Relaxed structures: P42/mnm Ti2N(110) on P21/c La2SiO5(010)

6 cells of Ti2N(110) on 2 of La2SiO5(010), with [1-10] along [001]; the film is strained by +2.3% and −4.7% in the plane and +1.0% along its normal. The learned potential PET-MAD placed the film on the substrate, for up to three pairs of terminations. DFT then relaxed up to 6 Å on each side of the interface, with the rest of the substrate held and the rest of the film rigid, and the same atoms of each slab alone.

The interface (40 La, 48 N, 100 O, 20 Si and 96 Ti atoms), relaxed in r2SCAN+rVV10:
304
Lattice="7.0117 0 0 1.0877 17.5877 0 0 0 46.08" pbc="T T F"
O 6.731 3.738 6.974
O 3.769 12.532 6.974
O 6.83 1.078 7.761
O 1.026 7.808 7.77
La 5.91 8.633 7.818
O 3.867 9.871 7.761
O 5.076 16.602 7.77
La 2.948 17.427 7.818
La 0.918 5.48 8.021
La 4.968 14.274 8.021
Si 6.632 2.646 8.128
Si 3.67 11.44 8.128
O 5.764 6.298 8.206
O 2.802 15.091 8.206
O 3.266 5.423 8.558
O 7.315 14.217 8.558
O 5.292 2.623 9.127
O 2.33 11.416 9.127
O 0.806 3.132 9.186
O 4.856 11.926 9.186
Si 4.555 6.111 9.276
Si 1.593 14.904 9.276
La 5.159 0.142 9.453
La 2.197 8.936 9.453
O 2.796 0.94 9.575
O 6.845 9.734 9.575
O 4.349 7.703 9.688
O 1.387 16.497 9.688
La 3.096 3.392 9.967
La 7.146 12.186 9.967
O 4.907 5.214 10.576
O 1.329 5.254 10.612
O 1.945 14.008 10.576
O 5.379 14.048 10.612
La 6.537 3.397 11.333
La 3.575 12.191 11.333
La 1.575 0.075 11.518
O 6.346 0.999 11.495
O 0.948 7.767 11.47
La 5.625 8.869 11.518
O 3.384 9.793 11.495
O 4.997 16.561 11.47
O 1.717 2.571 11.946
Si 1.122 6.204 11.892
O 5.767 11.365 11.946
Si 5.171 14.997 11.892
O 4.192 3.191 12.21
O 1.23 11.985 12.21
O 6.881 5.59 12.75
O 3.919 14.383 12.75
O 2.348 6.218 13
O 6.398 15.012 13
Si 2.915 2.626 13.054
Si 6.964 11.42 13.054
O 4.709 7.8 13.418
La 2.444 8.693 13.404
O 1.747 16.594 13.418
La 6.494 17.486 13.404
O 3.111 1.05 13.463
O 7.161 9.844 13.463
La 4.545 5.372 13.624
La 1.583 14.166 13.624
O 2.676 3.582 14.325
O 6.726 12.375 14.325
O 6.182 3.582 14.364
O 3.22 12.375 14.364
La 1.04 5.372 15.065
La 5.089 14.166 15.065
O 6.617 1.05 15.226
O 3.655 9.844 15.226
O 1.203 7.8 15.272
La 5.95 8.693 15.285
O 5.253 16.594 15.272
La 2.988 17.486 15.285
Si 6.421 2.626 15.635
Si 3.459 11.42 15.635
O 5.854 6.218 15.689
O 2.892 15.012 15.689
O 3.375 5.59 15.939
O 7.425 14.383 15.939
O 0.674 3.204 16.501
O 4.724 11.998 16.501
O 5.208 2.575 16.751
Si 4.641 6.167 16.805
O 2.246 11.369 16.751
Si 1.679 14.961 16.805
La 5.111 0.101 17.155
O 2.846 0.994 17.168
O 4.444 7.744 17.214
La 2.149 8.895 17.155
O 6.896 9.788 17.168
O 1.482 16.538 17.214
La 3.01 3.422 17.375
La 7.06 12.216 17.375
O 1.373 5.212 18.115
O 4.879 5.212 18.076
O 1.917 14.006 18.076
O 5.423 14.006 18.115
La 6.516 3.422 18.816
La 3.554 12.216 18.816
La 1.605 0.101 19.036
O 6.352 0.994 19.022
O 0.938 7.744 18.977
La 5.655 8.895 19.036
O 3.39 9.788 19.022
O 4.988 16.538 18.977
O 1.702 2.575 19.44
Si 1.135 6.167 19.386
O 5.751 11.369 19.44
Si 5.185 14.961 19.386
O 4.18 3.204 19.69
O 1.218 11.998 19.69
O 6.917 5.475 20.271
O 3.934 14.3 20.257
Si 2.909 2.666 20.542
O 2.336 6.267 20.497
O 6.377 15.059 20.502
Si 6.957 11.474 20.564
O 4.728 7.83 20.916
O 1.755 16.656 20.904
La 4.511 5.491 21.017
La 2.409 8.734 20.977
La 6.468 17.508 20.971
O 3.094 1.152 21.099
O 7.128 9.946 21.114
La 1.545 14.268 21.072
O 2.746 3.767 21.696
O 6.777 12.566 21.738
O 2.79 12.405 22.435
O 3.725 9.857 22.594
La 4.967 14.2 22.618
O 5.932 3.485 22.668
La 0.978 5.314 22.652
O 1.109 7.749 22.741
O 5.101 16.596 22.701
O 6.512 0.856 22.859
La 2.941 17.563 22.95
O 5.757 6.269 23.012
La 5.902 8.728 22.969
O 2.699 15.113 23.09
Si 3.61 11.313 23.318
O 3.307 5.572 23.447
Si 6.723 2.343 23.546
O 7.205 14.767 23.512
O 1.282 2.679 23.6
O 5.081 11.878 23.671
La 3.727 3.055 23.961
Si 4.651 6.131 24.199
La 7.49 11.955 24.185
Si 1.603 15.037 24.293
O 4.405 7.666 24.68
O 2.752 10.98 24.692
La 6.154 17.137 24.788
La 1.941 8.427 24.891
O 2.973 0.789 24.986
O 5.954 2.143 24.989
O 1.651 16.476 25.073
O 7.01 9.835 25.174
O 4.979 4.961 25.278
O 1.77 13.775 25.295
Ti 3.406 16.786 26.524
Ti 2.689 1.954 26.598
Ti 3.41 4.905 26.635
Ti 3.523 10.861 26.551
Ti 3.351 13.785 26.582
Ti 3.922 7.923 26.675
Ti 6.404 2.013 27.021
Ti 6.353 5.032 27.006
Ti 6.991 10.739 27.089
Ti 7.406 13.706 27.106
Ti 6.732 7.894 27.18
Ti 7.619 16.692 27.175
N 6.527 3.515 28.412
Ti 1.845 6.498 28.421
Ti 5.227 15.229 28.42
Ti 4.287 0.536 28.5
N 6.363 0.582 28.51
Ti 1.574 3.518 28.54
N 6.778 6.404 28.487
Ti 2.046 9.377 28.527
N 6.965 9.356 28.526
Ti 5.044 12.278 28.517
N 7.118 12.276 28.474
N 7.294 15.204 28.48
N 3.859 16.692 28.537
Ti 1.416 0.591 28.637
N 2.938 2.028 28.6
Ti 4.452 3.455 28.613
N 3.111 4.961 28.601
N 3.386 7.906 28.621
N 3.535 10.832 28.585
Ti 2.192 12.312 28.629
N 3.721 13.772 28.565
Ti 4.688 6.388 28.705
Ti 4.888 9.368 28.688
Ti 2.365 15.242 28.702
Ti 6.689 4.956 29.949
Ti 6.444 2.045 29.951
Ti 6.908 7.875 29.975
Ti 7.046 10.84 29.969
Ti 7.155 13.756 29.963
Ti 7.326 16.694 29.972
Ti 2.966 2.032 30.633
Ti 3.101 4.963 30.631
Ti 3.297 7.895 30.645
Ti 3.516 10.834 30.635
Ti 3.745 13.761 30.624
Ti 3.917 16.686 30.617
Ti 0.799 0.552 32.053
N 2.877 0.568 32.052
Ti 4.957 0.582 32.054
N 6.475 2.033 32.054
Ti 0.98 3.483 32.053
N 3.059 3.499 32.052
Ti 5.138 3.514 32.054
N 6.656 4.964 32.054
Ti 1.162 6.415 32.053
N 3.24 6.43 32.052
Ti 5.32 6.445 32.054
N 6.838 7.895 32.054
Ti 1.343 9.346 32.053
N 3.421 9.362 32.052
Ti 5.501 9.376 32.054
N 7.019 10.827 32.054
Ti 1.524 12.277 32.053
N 3.603 12.293 32.052
Ti 5.682 12.307 32.054
N 7.2 13.758 32.054
Ti 1.706 15.208 32.053
N 3.784 15.224 32.052
Ti 5.863 15.239 32.054
N 7.382 16.689 32.054
Ti 2.97 2.031 33.49
Ti 3.152 4.962 33.49
Ti 3.333 7.894 33.49
Ti 3.514 10.825 33.49
Ti 3.696 13.756 33.49
Ti 3.877 16.688 33.49
Ti 6.477 2.031 34.141
Ti 6.658 4.963 34.141
Ti 6.84 7.894 34.141
Ti 7.021 10.825 34.141
Ti 7.202 13.756 34.141
Ti 7.383 16.688 34.141
Ti 4.309 0.55 35.542
Ti 1.449 0.58 35.541
N 6.385 0.567 35.547
Ti 1.63 3.512 35.541
Ti 4.49 3.481 35.542
N 6.566 3.498 35.547
Ti 1.811 6.443 35.541
Ti 4.671 6.412 35.542
N 6.748 6.429 35.547
Ti 4.853 9.344 35.542
Ti 1.993 9.374 35.541
N 6.929 9.36 35.547
Ti 2.174 12.306 35.541
Ti 5.034 12.275 35.542
N 7.11 12.292 35.547
Ti 2.355 15.237 35.541
Ti 5.215 15.206 35.542
N 7.291 15.223 35.547
N 2.969 2.031 35.566
N 3.151 4.963 35.566
N 3.332 7.894 35.566
N 3.513 10.825 35.566
N 3.694 13.756 35.566
N 3.876 16.688 35.566
Ti 6.476 2.031 36.986
Ti 6.657 4.963 36.986
Ti 6.838 7.894 36.986
Ti 7.02 10.825 36.986
Ti 7.201 13.757 36.986
Ti 7.382 16.688 36.986
Ti 2.974 2.031 37.654
Ti 3.156 4.963 37.654
Ti 3.337 7.894 37.654
Ti 3.518 10.825 37.654
Ti 3.699 13.757 37.654
Ti 3.881 16.688 37.654
Ti 0.806 0.549 38.939
Ti 4.954 0.585 38.943
Ti 0.987 3.481 38.939
Ti 5.136 3.516 38.943
Ti 1.169 6.412 38.939
Ti 5.317 6.447 38.943
Ti 1.35 9.343 38.939
Ti 5.498 9.378 38.943
Ti 1.531 12.275 38.939
Ti 5.679 12.31 38.943
Ti 1.713 15.206 38.939
Ti 5.861 15.241 38.943
N 2.881 0.563 38.956
N 3.062 3.494 38.956
N 3.244 6.426 38.956
N 3.425 9.357 38.956
N 3.606 12.288 38.956
N 3.788 15.219 38.956
N 6.476 2.032 39.161
N 6.657 4.963 39.161
N 6.838 7.894 39.161
N 7.02 10.826 39.161
N 7.201 13.757 39.161
N 7.382 16.688 39.161

The strained slab of P42/mnm Ti2N(110) alone (48 N and 96 Ti atoms), relaxed in r2SCAN+rVV10:
144
Lattice="7.0117 0 0 1.0877 17.5877 0 0 0 25.6" pbc="T T F"
Ti 2.927 2.056 6.554
Ti 3.108 4.988 6.554
Ti 3.287 7.919 6.554
Ti 3.466 10.85 6.554
Ti 3.647 13.782 6.554
Ti 3.832 16.713 6.554
Ti 6.486 2.058 7.056
Ti 6.667 4.989 7.056
Ti 6.849 7.92 7.056
Ti 7.032 10.852 7.056
Ti 7.213 13.783 7.055
Ti 7.393 16.714 7.056
N 6.376 0.591 8.394
N 6.557 3.523 8.394
N 6.739 6.454 8.394
N 6.92 9.386 8.394
N 7.101 12.317 8.394
N 7.282 15.248 8.394
Ti 1.435 0.612 8.478
Ti 4.305 0.569 8.453
N 2.964 2.056 8.525
Ti 1.616 3.543 8.478
Ti 4.486 3.5 8.453
N 3.145 4.987 8.525
Ti 4.667 6.432 8.453
Ti 1.797 6.474 8.479
N 3.326 7.919 8.525
Ti 1.978 9.406 8.479
Ti 4.848 9.363 8.452
N 3.508 10.85 8.525
Ti 2.16 12.337 8.479
Ti 5.03 12.294 8.452
N 3.689 13.781 8.525
Ti 5.211 15.225 8.453
Ti 2.341 15.268 8.479
N 3.87 16.713 8.525
Ti 6.463 2.057 9.879
Ti 6.645 4.989 9.879
Ti 6.826 7.92 9.879
Ti 7.007 10.851 9.879
Ti 7.188 13.782 9.879
Ti 7.37 16.714 9.879
Ti 2.972 2.057 10.547
Ti 3.153 4.988 10.547
Ti 3.335 7.919 10.547
Ti 3.516 10.851 10.547
Ti 3.697 13.782 10.547
Ti 3.878 16.713 10.547
Ti 0.797 0.576 11.971
N 2.875 0.591 11.969
Ti 4.955 0.606 11.972
N 6.473 2.056 11.971
Ti 0.978 3.507 11.971
N 3.056 3.522 11.969
Ti 5.136 3.537 11.972
N 6.654 4.988 11.971
Ti 1.159 6.438 11.971
N 3.238 6.454 11.969
Ti 5.317 6.468 11.972
N 6.835 7.919 11.971
Ti 1.341 9.369 11.971
N 3.419 9.385 11.969
Ti 5.498 9.4 11.972
N 7.017 10.85 11.971
Ti 1.522 12.301 11.971
N 3.6 12.316 11.969
Ti 5.68 12.331 11.972
N 7.198 13.781 11.971
Ti 1.703 15.232 11.971
N 3.781 15.248 11.969
Ti 5.861 15.262 11.972
N 7.379 16.713 11.971
Ti 2.968 2.055 13.408
Ti 3.149 4.986 13.408
Ti 3.331 7.917 13.408
Ti 3.512 10.848 13.408
Ti 3.693 13.78 13.408
Ti 3.875 16.711 13.408
Ti 6.475 2.055 14.058
Ti 6.656 4.986 14.058
Ti 6.837 7.917 14.058
Ti 7.019 10.849 14.058
Ti 7.2 13.78 14.058
Ti 7.381 16.711 14.058
Ti 1.446 0.604 15.458
Ti 4.307 0.573 15.459
N 6.383 0.59 15.464
N 2.967 2.055 15.483
Ti 1.628 3.535 15.458
Ti 4.488 3.505 15.459
N 6.564 3.521 15.464
N 3.148 4.986 15.483
Ti 4.669 6.436 15.459
Ti 1.809 6.467 15.458
N 6.745 6.453 15.464
N 3.329 7.917 15.483
Ti 1.99 9.398 15.458
Ti 4.85 9.367 15.459
N 6.927 9.384 15.464
N 3.511 10.848 15.483
Ti 2.172 12.329 15.458
Ti 5.032 12.298 15.459
N 7.108 12.315 15.464
N 3.692 13.78 15.483
Ti 5.213 15.23 15.459
N 7.289 15.246 15.464
Ti 2.353 15.26 15.458
N 3.873 16.711 15.483
Ti 6.473 2.055 16.904
Ti 6.655 4.986 16.904
Ti 6.836 7.918 16.904
Ti 7.017 10.849 16.904
Ti 7.199 13.78 16.904
Ti 7.38 16.711 16.904
Ti 2.972 2.055 17.571
Ti 3.153 4.986 17.571
Ti 3.335 7.918 17.571
Ti 3.516 10.849 17.571
Ti 3.697 13.78 17.571
Ti 3.878 16.711 17.571
Ti 0.804 0.573 18.857
N 2.879 0.586 18.873
Ti 4.952 0.608 18.86
Ti 0.985 3.504 18.857
N 3.06 3.518 18.873
Ti 5.133 3.539 18.86
Ti 1.166 6.436 18.857
N 3.241 6.449 18.873
Ti 5.315 6.471 18.86
Ti 1.348 9.367 18.857
N 3.423 9.38 18.873
Ti 5.496 9.402 18.86
Ti 1.529 12.298 18.857
N 3.604 12.312 18.873
Ti 5.677 12.333 18.86
Ti 1.71 15.229 18.857
N 3.785 15.243 18.873
Ti 5.858 15.264 18.86
N 6.474 2.055 19.079
N 6.655 4.987 19.079
N 6.836 7.918 19.079
N 7.018 10.849 19.079
N 7.199 13.78 19.079
N 7.38 16.712 19.079

The interface (40 La, 48 N, 100 O, 20 Si and 96 Ti atoms), relaxed in r2SCAN+rVV10:
304
Lattice="7.0117 0 0 1.0877 17.5877 0 0 0 46.08" pbc="T T F"
O 6.731 3.738 6.635
O 3.769 12.532 6.635
O 6.83 1.078 7.422
O 1.026 7.808 7.431
O 3.867 9.871 7.422
O 5.076 16.602 7.431
La 5.91 8.633 7.479
La 2.948 17.427 7.479
La 0.918 5.48 7.682
La 4.968 14.274 7.682
Si 6.632 2.646 7.789
Si 3.67 11.44 7.789
O 5.764 6.298 7.867
O 2.802 15.091 7.867
O 3.266 5.423 8.219
O 7.315 14.217 8.219
O 5.292 2.623 8.788
O 0.806 3.132 8.847
O 2.33 11.416 8.788
O 4.856 11.926 8.847
Si 4.555 6.111 8.937
Si 1.593 14.904 8.937
La 5.159 0.142 9.114
La 2.197 8.936 9.114
O 2.796 0.94 9.236
O 6.845 9.734 9.236
O 4.349 7.703 9.349
O 1.387 16.497 9.349
La 3.096 3.392 9.628
La 7.146 12.186 9.628
O 4.907 5.214 10.237
O 1.945 14.008 10.237
O 1.329 5.254 10.273
O 5.379 14.048 10.273
La 6.537 3.397 10.995
La 3.575 12.191 10.995
O 0.948 7.767 11.131
O 4.997 16.561 11.131
La 1.575 0.075 11.179
O 6.346 0.999 11.156
La 5.625 8.869 11.179
O 3.384 9.793 11.156
O 1.717 2.571 11.607
Si 1.122 6.204 11.553
O 5.767 11.365 11.607
Si 5.171 14.997 11.553
O 4.192 3.191 11.871
O 1.23 11.985 11.871
O 6.881 5.59 12.411
O 3.919 14.383 12.411
Si 2.915 2.626 12.715
O 2.348 6.218 12.661
Si 6.964 11.42 12.715
O 6.398 15.012 12.661
O 3.111 1.05 13.124
O 4.709 7.8 13.079
La 2.444 8.693 13.065
O 7.161 9.844 13.124
O 1.747 16.594 13.079
La 6.494 17.486 13.065
La 4.545 5.372 13.285
La 1.583 14.166 13.285
O 2.676 3.582 13.986
O 6.182 3.582 14.025
O 3.22 12.375 14.025
O 6.726 12.375 13.986
La 1.04 5.372 14.726
La 5.089 14.166 14.726
O 6.617 1.05 14.888
O 1.203 7.8 14.933
La 5.95 8.693 14.946
O 3.655 9.844 14.888
O 5.253 16.594 14.933
La 2.988 17.486 14.946
Si 6.421 2.626 15.296
Si 3.459 11.42 15.296
O 5.854 6.218 15.35
O 2.892 15.012 15.35
O 3.375 5.59 15.6
O 7.425 14.383 15.6
O 0.674 3.204 16.162
O 4.724 11.998 16.162
O 5.208 2.575 16.412
O 2.246 11.369 16.412
Si 4.641 6.167 16.466
Si 1.679 14.961 16.466
La 5.111 0.101 16.816
O 2.846 0.994 16.829
La 2.149 8.895 16.816
O 6.896 9.788 16.829
O 4.444 7.744 16.875
O 1.482 16.538 16.875
La 3.01 3.422 17.036
La 7.06 12.216 17.036
O 4.879 5.212 17.737
O 1.917 14.006 17.737
O 1.373 5.212 17.776
O 5.423 14.006 17.776
La 6.516 3.422 18.477
La 3.554 12.216 18.477
O 0.938 7.744 18.638
O 4.988 16.538 18.638
La 1.605 0.101 18.697
O 6.352 0.994 18.683
La 5.655 8.895 18.697
O 3.39 9.788 18.683
Si 1.135 6.167 19.047
Si 5.185 14.961 19.047
O 1.702 2.575 19.101
O 5.751 11.369 19.101
O 4.18 3.204 19.351
O 1.218 11.998 19.351
O 6.909 5.55 19.936
O 3.857 14.496 19.856
Si 2.908 2.623 20.219
O 2.364 6.202 20.158
Si 6.976 11.372 20.186
O 6.362 15.03 20.173
O 4.768 7.707 20.579
La 2.54 8.679 20.589
O 7.205 9.815 20.621
La 1.531 14.196 20.621
O 1.671 16.634 20.586
O 3.074 1.056 20.663
La 6.474 17.559 20.663
La 4.599 5.336 20.852
O 3.377 12.351 21.146
O 6.699 12.349 21.425
O 2.665 3.577 21.496
O 6.214 3.584 21.681
La 4.945 14.242 22.095
La 1.12 5.294 22.227
O 4.111 9.919 22.222
O 6.671 1.095 22.486
O 1.471 7.731 22.518
La 6.134 8.535 22.502
Si 3.559 11.454 22.479
La 2.858 17.521 22.527
O 5.158 16.662 22.567
O 5.983 6.16 22.805
O 7.244 14.395 22.85
O 2.724 15.025 22.77
Si 6.319 2.622 22.986
O 2.122 11.148 23.169
O 4.618 12.248 23.435
O 3.649 5.304 23.469
O 4.932 2.374 23.818
La 6.97 11.893 23.814
Si 1.448 14.904 23.765
O 0.465 3.325 23.961
Si 4.929 6.103 24.089
La 2.619 8.98 24.241
O 4.618 7.675 24.329
O 7.13 9.594 24.39
O 1.169 16.365 24.468
La 4.702 0.074 24.608
O 2.25 0.903 24.622
La 2.944 3.281 24.671
O 1.593 13.828 24.972
O 5.769 5.425 25.341
Ti 0.694 0.691 26.064
Ti 7.173 3.634 26.136
Ti 7.285 6.62 26.288
Ti 7.47 9.633 26.297
Ti 1.041 12.518 26.428
Ti 1.098 15.45 26.373
N 3.777 3.674 27.387
N 3.705 0.731 27.503
N 0.233 2.195 27.532
N 3.896 6.646 27.544
N 4.117 9.559 27.527
Ti 5.144 2.201 27.63
Ti 5.206 5.136 27.557
N 7.319 5.123 27.565
Ti 2.432 5.186 27.575
Ti 2.601 8.119 27.636
N 7.491 8.097 27.629
N 4.33 12.494 27.603
Ti 5.841 13.923 27.641
N 4.58 15.406 27.628
Ti 2.342 2.245 27.719
Ti 5.383 8.076 27.743
Ti 2.838 11.042 27.71
Ti 5.629 11.021 27.662
N 0.949 13.976 27.718
Ti 6.081 16.829 27.747
N 1.176 16.936 27.658
N 0.735 11.03 27.755
Ti 3.291 16.894 27.753
Ti 3.085 13.995 27.857
Ti 0.169 0.79 29.015
Ti 0.262 3.691 28.998
Ti 0.436 6.607 29.039
Ti 0.619 9.537 29.083
Ti 0.804 12.493 29.132
Ti 1.05 15.434 29.113
Ti 3.662 0.77 29.709
Ti 3.815 3.692 29.652
Ti 3.954 6.609 29.693
Ti 4.154 9.55 29.726
Ti 4.402 12.491 29.75
Ti 4.579 15.414 29.764
N 0.136 0.772 31.129
Ti 1.643 2.213 31.122
N 3.728 2.236 31.131
Ti 5.806 2.253 31.131
N 0.3 3.691 31.111
Ti 1.811 5.125 31.119
N 3.892 5.147 31.13
Ti 5.97 5.175 31.135
N 0.474 6.616 31.128
Ti 1.988 8.051 31.142
N 4.063 8.081 31.143
Ti 2.561 16.876 31.146
Ti 6.147 8.103 31.153
N 0.66 9.546 31.158
Ti 2.182 10.988 31.16
N 4.26 11.015 31.154
Ti 6.337 11.04 31.18
N 0.853 12.485 31.177
Ti 2.376 13.931 31.153
N 4.465 13.95 31.174
Ti 6.538 13.984 31.188
N 1.047 15.428 31.168
N 4.642 16.897 31.16
Ti 6.722 16.922 31.151
Ti 3.63 0.761 32.578
Ti 3.812 3.693 32.578
Ti 3.993 6.624 32.578
Ti 4.174 9.555 32.578
Ti 4.356 12.486 32.578
Ti 4.537 15.418 32.578
Ti 0.125 0.761 33.229
Ti 0.307 3.693 33.229
Ti 0.488 6.624 33.229
Ti 0.669 9.555 33.229
Ti 0.851 12.487 33.229
Ti 1.032 15.418 33.229
N 0.213 2.227 34.64
Ti 2.296 2.247 34.648
Ti 5.145 2.208 34.647
Ti 5.326 5.139 34.647
N 0.395 5.158 34.64
Ti 2.477 5.178 34.648
N 0.576 8.089 34.64
Ti 2.658 8.109 34.648
Ti 5.507 8.07 34.647
N 0.757 11.021 34.64
Ti 2.839 11.04 34.648
Ti 5.689 11.001 34.647
Ti 5.87 13.933 34.647
N 0.939 13.952 34.64
Ti 3.021 13.972 34.648
N 1.12 16.883 34.64
Ti 3.202 16.903 34.648
Ti 6.051 16.864 34.647
N 3.63 0.762 34.652
N 3.811 3.693 34.652
N 3.992 6.624 34.652
N 4.174 9.556 34.652
N 4.355 12.487 34.652
N 4.536 15.418 34.652
Ti 0.125 0.759 36.065
Ti 0.306 3.691 36.065
Ti 0.488 6.622 36.065
Ti 0.669 9.553 36.065
Ti 0.85 12.485 36.065
Ti 1.031 15.416 36.065
Ti 3.634 0.759 36.736
Ti 3.815 3.69 36.736
Ti 3.996 6.622 36.736
Ti 4.178 9.553 36.736
Ti 4.359 12.484 36.736
Ti 4.54 15.415 36.736
Ti 1.615 2.201 38.108
Ti 5.832 2.246 38.109
Ti 1.796 5.132 38.108
Ti 6.013 5.177 38.109
Ti 1.977 8.064 38.108
Ti 6.194 8.108 38.109
Ti 2.159 10.995 38.108
Ti 6.375 11.04 38.109
Ti 2.34 13.926 38.108
Ti 6.557 13.971 38.109
Ti 2.521 16.857 38.108
Ti 6.738 16.902 38.109
N 0.124 0.757 38.206
N 3.723 2.224 38.182
N 0.305 3.689 38.206
N 3.904 5.155 38.182
N 0.486 6.62 38.206
N 4.085 8.086 38.182
N 0.668 9.551 38.206
N 4.267 11.018 38.182
N 0.849 12.482 38.206
N 4.448 13.949 38.182
N 1.03 15.414 38.206
N 4.629 16.88 38.182
Ti 3.622 0.758 39.507
Ti 3.803 3.689 39.507
Ti 3.984 6.621 39.507
Ti 4.165 9.552 39.507
Ti 4.347 12.483 39.507
Ti 4.528 15.415 39.507

The strained slab of P42/mnm Ti2N(110) alone (48 N and 96 Ti atoms), relaxed in r2SCAN+rVV10:
144
Lattice="7.0117 0 0 1.0877 17.5877 0 0 0 26.88" pbc="T T F"
Ti 0.159 0.758 6.881
Ti 0.34 3.689 6.881
Ti 0.522 6.621 6.881
Ti 0.703 9.552 6.881
Ti 0.884 12.483 6.881
Ti 1.065 15.415 6.881
N 3.666 0.758 8.112
N 3.847 3.689 8.112
N 4.029 6.62 8.112
N 4.21 9.552 8.112
N 4.391 12.483 8.112
N 4.572 15.414 8.112
N 0.251 2.224 8.199
Ti 2.37 2.248 8.178
Ti 5.142 2.199 8.181
Ti 5.323 5.13 8.181
N 0.432 5.155 8.199
Ti 2.552 5.179 8.178
N 0.613 8.086 8.199
Ti 2.733 8.11 8.178
Ti 5.505 8.062 8.181
N 0.794 11.018 8.199
Ti 2.914 11.042 8.178
Ti 5.686 10.993 8.181
N 0.976 13.949 8.199
Ti 5.867 13.924 8.181
Ti 3.095 13.973 8.178
N 1.157 16.88 8.199
Ti 3.277 16.904 8.178
Ti 6.048 16.855 8.181
Ti 0.161 0.758 9.612
Ti 0.342 3.689 9.612
Ti 0.524 6.621 9.612
Ti 0.705 9.552 9.612
Ti 0.886 12.483 9.612
Ti 1.067 15.415 9.612
Ti 3.663 0.758 10.268
Ti 3.844 3.689 10.268
Ti 4.026 6.621 10.268
Ti 4.207 9.552 10.268
Ti 4.388 12.483 10.268
Ti 4.569 15.414 10.268
N 0.158 0.758 11.686
Ti 1.677 2.2 11.694
N 3.755 2.224 11.685
Ti 5.833 2.248 11.692
N 0.34 3.689 11.686
Ti 1.858 5.132 11.694
N 3.936 5.155 11.685
Ti 6.015 5.179 11.692
N 0.521 6.621 11.686
Ti 2.039 8.063 11.694
N 4.117 8.086 11.685
Ti 6.196 8.11 11.692
N 0.702 9.552 11.686
Ti 2.221 10.994 11.694
N 4.299 11.018 11.685
Ti 6.377 11.041 11.692
N 0.883 12.483 11.686
Ti 2.402 13.925 11.694
N 4.48 13.949 11.685
Ti 6.559 13.973 11.692
N 1.065 15.415 11.686
Ti 2.583 16.857 11.694
N 4.661 16.88 11.685
Ti 6.74 16.904 11.692
Ti 3.664 0.758 13.117
Ti 3.845 3.689 13.117
Ti 4.027 6.621 13.117
Ti 4.208 9.552 13.117
Ti 4.389 12.483 13.117
Ti 4.571 15.415 13.117
Ti 0.159 0.758 13.767
Ti 0.34 3.69 13.767
Ti 0.522 6.621 13.767
Ti 0.703 9.552 13.767
Ti 0.884 12.483 13.767
Ti 1.066 15.415 13.767
N 3.663 0.759 15.191
N 0.247 2.224 15.179
Ti 2.329 2.243 15.187
Ti 5.178 2.204 15.185
N 3.845 3.69 15.191
Ti 5.36 5.136 15.185
N 0.428 5.155 15.179
Ti 2.51 5.175 15.187
N 4.026 6.621 15.191
N 0.61 8.086 15.179
Ti 2.692 8.106 15.187
Ti 5.541 8.067 15.185
N 4.207 9.552 15.191
N 0.791 11.017 15.179
Ti 2.873 11.037 15.187
Ti 5.722 10.998 15.185
N 4.388 12.484 15.191
N 0.972 13.949 15.179
Ti 5.904 13.93 15.185
Ti 3.054 13.969 15.187
N 4.57 15.415 15.191
N 1.154 16.88 15.179
Ti 3.236 16.9 15.187
Ti 6.085 16.861 15.185
Ti 0.159 0.756 16.603
Ti 0.34 3.688 16.603
Ti 0.521 6.619 16.603
Ti 0.703 9.55 16.603
Ti 0.884 12.482 16.603
Ti 1.065 15.413 16.603
Ti 3.667 0.756 17.275
Ti 3.849 3.687 17.275
Ti 4.03 6.618 17.275
Ti 4.211 9.55 17.275
Ti 4.392 12.481 17.275
Ti 4.574 15.412 17.275
Ti 1.648 2.198 18.646
Ti 5.865 2.243 18.648
Ti 1.83 5.129 18.646
Ti 6.047 5.174 18.648
Ti 2.011 8.06 18.646
Ti 6.228 8.105 18.648
Ti 2.192 10.992 18.646
Ti 6.409 11.036 18.648
Ti 2.373 13.923 18.646
Ti 6.591 13.968 18.648
Ti 2.555 16.854 18.646
Ti 6.772 16.899 18.648
N 0.158 0.754 18.744
N 3.757 2.221 18.72
N 0.339 3.686 18.744
N 3.938 5.152 18.72
N 0.52 6.617 18.744
N 4.119 8.083 18.72
N 0.702 9.548 18.744
N 4.3 11.015 18.72
N 0.883 12.479 18.744
N 4.482 13.946 18.72
N 1.064 15.411 18.744
N 4.663 16.877 18.72
Ti 3.655 0.755 20.046
Ti 3.836 3.686 20.046
Ti 4.018 6.618 20.046
Ti 4.199 9.549 20.046
Ti 4.38 12.48 20.046
Ti 4.562 15.412 20.046
